Relaxed surfaces of KGd3HfMgO8 (P-421m)

Miller indices refer to the conventional cell with roughly a = 5.6 Å, c = 25.0 Å. A slab's termination, or an adsorbate's site, needn't be the most stable one. Unless it was free, the lattice is the bulk crystal's, which may come from another functional.

A (101) slab (24 Gd, 8 Hf, 8 K, 8 Mg and 64 O atoms, net moment 2 μB), relaxed in r2SCAN with the first 49 atoms held:
112
Lattice="5.5753 0 0 0 25.6444 0 0 0 28.955" pbc="T T F"
Gd 1.27 2.828 12.03
Gd 4.037 5.421 12.332
O 4.545 3.282 12.376
O 0 0.611 12.837
Gd 1.518 19.126 12.804
O 2.788 0.998 12.923
O 3.818 18.568 12.925
Hf 1.348 7.327 12.952
Mg 4.183 20.703 13.026
O 4.547 22.839 13.129
O 0 14.923 13.169
O 2.788 15.162 13.222
K 4.089 9.606 13.318
Gd 1.275 22.284 13.259
O 1.237 9.154 13.472
O 4.025 12.248 13.84
K 1.301 11.796 13.995
O 0 6.24 14.091
O 2.788 6.479 14.144
Gd 4.063 24.763 14.054
O 1.76 24.208 14.184
Mg 1.396 0.699 14.286
O 1.03 2.834 14.387
Hf 4.136 14.075 14.361
O 0 20.404 14.39
Gd 4.306 2.276 14.508
O 2.788 20.791 14.476
O 1.757 18.12 14.936
Gd 1.249 15.981 14.981
Gd 1.538 4.752 15.335
O 4.537 16.437 15.298
Gd 4.057 18.574 15.283
O 3.826 4.204 15.429
O 0 0.392 15.644
Hf 4.227 6.741 15.584
O 2.788 0.792 15.733
O 0 13.915 15.8
Mg 1.392 20.096 15.751
O 4.338 8.616 15.887
O 2.788 14.317 15.89
K 1.486 8.96 16.219
Gd 4.3 21.626 16.211
O 3.816 23.761 16.19
K 4.274 11.23 16.535
Gd 1.513 24.208 16.543
O 1.028 22.074 16.564
O 0 5.873 16.865
O 1.55 11.574 16.867
O 2.788 6.275 16.954
K 1.311 13.609 7.76
O 2.228 16.155 7.979
O 4.211 13.894 8.168
Hf 3.919 15.619 8.842
O 3.576 6.798 8.9
O 0.693 8.159 9.205
O 4.644 17.666 9.19
Gd 1.242 17.258 9.56
Gd 1.712 6.363 9.725
O 1.938 19.396 9.785
Hf 4.516 8.087 10.078
Gd 4.064 19.533 10.152
O 5.555 15.355 10.325
Mg 1.375 21.211 10.329
O 0.647 1.449 10.443
O 4.178 9.912 10.549
K 1.547 10.27 10.607
O 2.843 15.693 10.557
K 4.278 12.497 10.728
Gd 4.306 22.937 10.926
O 0.967 23.155 10.917
O 3.693 25 10.898
O 1.531 12.876 11.268
Gd 1.497 25.326 11.329
Mg 4.373 1.197 11.464
O 2.023 4.769 11.48
O 5.538 6.885 11.455
O 2.815 7.373 11.487
O 5.546 20.63 11.539
O 2.833 21.202 11.622
Hf 1.404 14.701 11.67
O 0.916 17.299 11.905
Gd 4.32 16.524 12.154
O 5.556 19.383 16.896
Mg 4.172 0.145 16.994
O 2.857 19.838 16.984
Hf 1.24 13.443 17.233
O 1.085 15.885 17.292
Gd 4.383 15.482 17.416
O 1.632 3.801 17.467
Gd 1.29 1.597 17.647
Gd 4.088 4.224 17.679
O 4.551 2.095 17.839
O 3.736 17.407 18.037
Gd 1.551 17.996 18.132
O 2.696 25.483 18.214
O 5.3 13.638 18.417
O 5.473 25.139 18.409
Hf 1.582 5.866 18.464
Mg 4.207 19.362 18.523
O 4.502 21.55 18.482
Gd 1.262 21.086 18.723
Gd 3.99 23.533 19.221
O 3.194 5.18 19.41
O 1.057 7.398 19.383
O 1.797 23.154 19.357
O 0.336 19.162 19.581
O 2.507 19.516 19.642
Mg 1.644 25.087 19.836
Gd 4.444 1.107 19.908
O 1.033 1.369 19.92
K 4.105 7.709 19.971
O 3.569 25.055 20.779

A (101) slab (24 Gd, 8 Hf, 8 K, 8 Mg and 64 O atoms, net moment 1.5 μB), relaxed in r2SCAN with the first 49 atoms held:
112
Lattice="5.5753 0 0 0 25.6444 0 0 0 28.955" pbc="T T F"
Gd 1.27 2.828 12.03
Gd 4.037 5.421 12.332
O 4.545 3.282 12.376
O 0 0.611 12.837
Gd 1.518 19.126 12.804
O 2.788 0.998 12.923
O 3.818 18.568 12.925
Hf 1.348 7.327 12.952
Mg 4.183 20.703 13.026
O 4.547 22.839 13.129
O 0 14.923 13.169
O 2.788 15.162 13.222
K 4.089 9.606 13.318
Gd 1.275 22.284 13.259
O 1.237 9.154 13.472
O 4.025 12.248 13.84
K 1.301 11.796 13.995
O 0 6.24 14.091
O 2.788 6.479 14.144
Gd 4.063 24.763 14.054
O 1.76 24.208 14.184
Mg 1.396 0.699 14.286
O 1.03 2.834 14.387
Hf 4.136 14.075 14.361
O 0 20.404 14.39
Gd 4.306 2.276 14.508
O 2.788 20.791 14.476
O 1.757 18.12 14.936
Gd 1.249 15.981 14.981
Gd 1.538 4.752 15.335
O 4.537 16.437 15.298
Gd 4.057 18.574 15.283
O 3.826 4.204 15.429
O 0 0.392 15.644
Hf 4.227 6.741 15.584
O 2.788 0.792 15.733
O 0 13.915 15.8
Mg 1.392 20.096 15.751
O 4.338 8.616 15.887
O 2.788 14.317 15.89
K 1.486 8.96 16.219
Gd 4.3 21.626 16.211
O 3.816 23.761 16.19
K 4.274 11.23 16.535
Gd 1.513 24.208 16.543
O 1.028 22.074 16.564
O 0 5.873 16.865
O 1.55 11.574 16.867
O 2.788 6.275 16.954
K 1.3 13.644 7.831
O 2.228 16.163 7.979
O 4.192 13.885 8.192
Hf 3.917 15.631 8.841
O 4.645 17.663 9.199
Gd 1.241 17.274 9.562
O 1.93 19.403 9.749
Gd 4.058 19.558 10.137
Hf 4.229 8.101 10.267
O 5.562 15.34 10.315
Mg 1.367 21.212 10.332
O 0.644 1.425 10.425
O 4.466 9.924 10.509
O 2.852 15.691 10.556
K 4.295 12.605 10.717
Gd 4.306 22.953 10.931
O 0.966 23.136 10.924
O 3.697 24.995 10.895
K 1.533 10.308 10.972
O 1.544 12.882 11.263
Gd 1.492 25.335 11.341
O 5.476 7.129 11.367
O 2.745 7.648 11.369
Mg 4.371 1.203 11.471
O 5.55 20.593 11.54
O 2.836 21.172 11.612
Hf 1.407 14.719 11.676
O 0.932 17.277 11.905
O 1.944 4.915 12.038
Gd 4.32 16.538 12.159
O 5.561 19.369 16.906
Mg 4.198 0.212 16.989
O 2.85 19.809 16.992
Hf 1.252 13.425 17.231
O 1.085 15.918 17.27
Gd 4.399 15.477 17.424
Gd 1.29 1.633 17.474
O 4.652 2.13 17.661
O 1.766 3.717 17.755
Gd 4.064 4.38 18.094
O 3.741 17.409 18.065
Gd 1.572 17.994 18.098
O 2.73 25.503 18.193
O 5.548 25.104 18.338
Hf 1.314 6.377 18.434
O 5.319 13.669 18.419
Mg 4.209 19.385 18.516
O 4.504 21.546 18.483
Gd 1.224 21.172 18.709
O 1.069 8.194 18.838
Gd 3.989 23.631 19.207
O 1.783 23.172 19.298
O 0.035 5.265 19.545
O 2.728 5.619 19.624
O 0.356 19.146 19.58
O 2.472 19.542 19.631
Gd 4.355 1.221 19.799
K 4.113 7.919 19.768
Mg 1.604 25.166 19.768
O 1.044 1.528 19.878
O 3.643 3.159 20.174
Gd 1.572 3.771 20.199
O 3.473 25.064 20.741
